Relaxed crystal structures

Ir2GaGe2 (P-4c2), relaxed in r2SCAN:
{"group": "P-4c2", "cell": {"a": 5.814, "c": 9.342}, "sites": [["Ir", "2c", 0, 0, 0], ["Ir", "2b", 0.5, 0.5, 0.25], ["Ir", "4i", 0, 0.5, 0.1212], ["Ga", "4f", 0.1699, 0.1699, 0.75], ["Ge", "8j", 0.3447, 0.2091, 0.0902]]}

Ir2Sn2Sb (P63/mmc), relaxed in r2SCAN:
{"group": "P6_3/mmc", "cell": {"a": 4.264, "c": 13.17}, "sites": [["Ir", "4f", "1/3", "2/3", 0.1456], ["Sb", "2b", 0, 0, 0.25], ["Sn", "4f", "1/3", "2/3", 0.9324]]}

Ir2ZnGe2 (P-4c2), relaxed in r2SCAN:
{"group": "P-4c2", "cell": {"a": 5.719, "c": 9.488}, "sites": [["Ir", "2c", 0, 0, 0], ["Ir", "2b", 0.5, 0.5, 0.25], ["Ir", "4i", 0, 0.5, 0.112], ["Zn", "4f", 0.1665, 0.1665, 0.75], ["Ge", "8j", 0.3436, 0.2101, 0.0925]]}

Ir2Ga2Ge (P-4c2), relaxed in r2SCAN:
{"group": "P-4c2", "cell": {"a": 5.767, "c": 9.37}, "sites": [["Ir", "2c", 0, 0, 0], ["Ir", "2b", 0.5, 0.5, 0.25], ["Ir", "4i", 0, 0.5, 0.1296], ["Ge", "4f", 0.1746, 0.1746, 0.75], ["Ga", "8j", 0.3511, 0.2221, 0.0809]]}

Ir2Ga2Sn (P-4c2), relaxed in r2SCAN:
{"group": "P-4c2", "cell": {"a": 5.903, "c": 9.841}, "sites": [["Ir", "2c", 0, 0, 0], ["Ir", "2b", 0.5, 0.5, 0.25], ["Ir", "4i", 0, 0.5, 0.1043], ["Sn", "4f", 0.1797, 0.1797, 0.75], ["Ga", "8j", 0.3422, 0.2396, 0.079]]}

Ir2Ga2Sn (Pbcn), relaxed in r2SCAN:
{"group": "Pbcn", "cell": {"a": 11.598, "b": 9.594, "c": 6.021}, "sites": [["Ir", "8d", 0.2519, 0.182, 0.2581], ["Ir", "4c", 0, 0.5437, 0.25], ["Ir", "4c", 0, 0.0951, 0.25], ["Ga", "8d", 0.4209, 0.204, 0.5424], ["Sn", "8d", 0.3621, 0.4051, 0.1114], ["Ga", "8d", 0.1632, 0.4244, 0.4262]]}

Ir2Ga2Ge (Pbcn), relaxed in r2SCAN:
{"group": "Pbcn", "cell": {"a": 11.52, "b": 9.351, "c": 5.752}, "sites": [["Ir", "8d", 0.2448, 0.1829, 0.2447], ["Ir", "4c", 0, 0.575, 0.25], ["Ir", "4c", 0, 0.0339, 0.25], ["Ga", "8d", 0.4274, 0.2822, 0.4635], ["Ge", "8d", 0.3193, 0.4329, 0.0997], ["Ga", "8d", 0.1271, 0.3905, 0.4007]]}

Ir2Ga2Sn (Pcca), relaxed in r2SCAN:
{"group": "Pcca", "cell": {"a": 5.749, "b": 6.245, "c": 9.228}, "sites": [["Ir", "4d", 0.25, 0, 0.3154], ["Ir", "4e", 0.25, 0.5, 0.4681], ["Sn", "4c", 0, 0.3555, 0.25], ["Ga", "8f", 0.0902, 0.1733, 0.5746]]}

Ir2In2Sn (Pcca), relaxed in r2SCAN:
{"group": "Pcca", "cell": {"a": 6.198, "b": 6.232, "c": 10.125}, "sites": [["Ir", "4d", 0.25, 0, 0.3079], ["Ir", "4e", 0.25, 0.5, 0.4306], ["Sn", "4c", 0, 0.3379, 0.25], ["In", "8f", 0.084, 0.1973, 0.5809]]}

Ir2In2Sn (P63/mmc), relaxed in r2SCAN:
{"group": "P6_3/mmc", "cell": {"a": 4.102, "c": 14.108}, "sites": [["Ir", "4f", "1/3", "2/3", 0.1533], ["Sn", "2b", 0, 0, 0.25], ["In", "4f", "1/3", "2/3", 0.9408]]}

Ir2Ga2Sn (P63/mmc), relaxed in r2SCAN:
{"group": "P6_3/mmc", "cell": {"a": 3.921, "c": 13.407}, "sites": [["Ir", "4f", "1/3", "2/3", 0.1377], ["Sn", "2b", 0, 0, 0.25], ["Ga", "4f", "1/3", "2/3", 0.9461]]}

Ir2Zn2Sb (Pcca), relaxed in r2SCAN:
{"group": "Pcca", "cell": {"a": 5.58, "b": 6.704, "c": 8.757}, "sites": [["Ir", "4d", 0.25, 0, 0.2843], ["Ir", "4e", 0.25, 0.5, 0.476], ["Sb", "4c", 0, 0.3432, 0.25], ["Zn", "8f", 0.0544, 0.1793, 0.5577]]}

Ir2InGa2 (Pcca), relaxed in r2SCAN:
{"group": "Pcca", "cell": {"a": 5.732, "b": 6.524, "c": 8.854}, "sites": [["Ir", "4d", 0.25, 0, 0.3086], ["Ir", "4e", 0.25, 0.5, 0.4902], ["In", "4c", 0, 0.359, 0.25], ["Ga", "8f", 0.0788, 0.1758, 0.5693]]}
